Relaxed structures: P21/m HfSe3(001) on P42/mnm SnO2(100)

3 cells of HfSe3(001) on 4 of SnO2(100), with [1-10] along [001]; the film is strained by +3.7% and −2.1% in the plane and −0.1% along its normal. The learned potential PET-MAD placed the film on the substrate, for up to three pairs of terminations. DFT then relaxed up to 6 Å on each side of the interface, with the rest of the substrate held and the rest of the film rigid, and the same atoms of each slab alone.

The strained slab of P21/m HfSe3(001) alone (18 Hf and 54 Se atoms), relaxed in r2SCAN+rVV10:
72
Lattice="6.4097 0 0 0 9.5039 0 0 0 38.4" pbc="T T F"
Se 4.135 1.419 6.722
Se 2.177 2.724 6.728
Se 6.271 4.587 6.722
Se 4.314 5.892 6.728
Se 1.998 7.755 6.722
Se 0.041 9.061 6.728
Hf 2.09 0.486 8.315
Hf 4.227 3.654 8.315
Hf 6.363 6.822 8.315
Se 6.363 2.07 9.321
Se 2.09 5.238 9.321
Se 4.226 8.406 9.321
Se 3.159 2.07 10.262
Se 5.295 5.238 10.262
Se 1.022 8.405 10.262
Hf 5.295 0.484 11.265
Hf 1.022 3.652 11.265
Hf 3.158 6.82 11.265
Se 0.95 1.462 12.867
Se 5.363 2.688 12.862
Se 3.087 4.63 12.867
Se 1.09 5.856 12.862
Se 5.223 7.798 12.867
Se 3.226 9.024 12.862
Se 5.447 0.239 16.13
Se 3.175 2.191 16.12
Se 1.174 3.407 16.13
Se 5.312 5.358 16.12
Se 3.31 6.575 16.13
Se 1.039 8.526 16.12
Hf 1.106 1.212 17.727
Hf 3.242 4.38 17.727
Hf 5.379 7.548 17.727
Se 5.383 2.796 18.728
Se 1.11 5.964 18.728
Se 3.247 9.132 18.728
Se 2.179 2.792 19.671
Se 4.315 5.96 19.671
Se 0.042 9.128 19.671
Hf 4.316 1.209 20.674
Hf 0.043 4.377 20.674
Hf 2.18 7.545 20.674
Se 2.248 0.245 22.271
Se 6.381 2.187 22.275
Se 4.385 3.413 22.271
Se 2.108 5.355 22.275
Se 0.112 6.581 22.271
Se 4.245 8.523 22.275
Se 4.468 0.964 25.538
Se 2.197 2.916 25.529
Se 0.195 4.132 25.538
Se 4.334 6.084 25.529
Se 2.332 7.3 25.538
Se 0.06 9.252 25.529
Hf 0.127 1.937 27.136
Hf 2.264 5.105 27.136
Hf 4.401 8.273 27.136
Se 2.265 0.353 28.144
Se 4.401 3.521 28.144
Se 0.128 6.689 28.144
Se 5.469 0.352 29.078
Se 1.196 3.52 29.078
Se 3.332 6.688 29.078
Hf 3.33 1.94 30.096
Hf 5.467 5.108 30.096
Hf 1.194 8.276 30.096
Se 1.283 1.018 31.674
Se 5.377 2.876 31.683
Se 3.419 4.186 31.674
Se 1.103 6.044 31.683
Se 5.556 7.354 31.674
Se 3.24 9.212 31.683
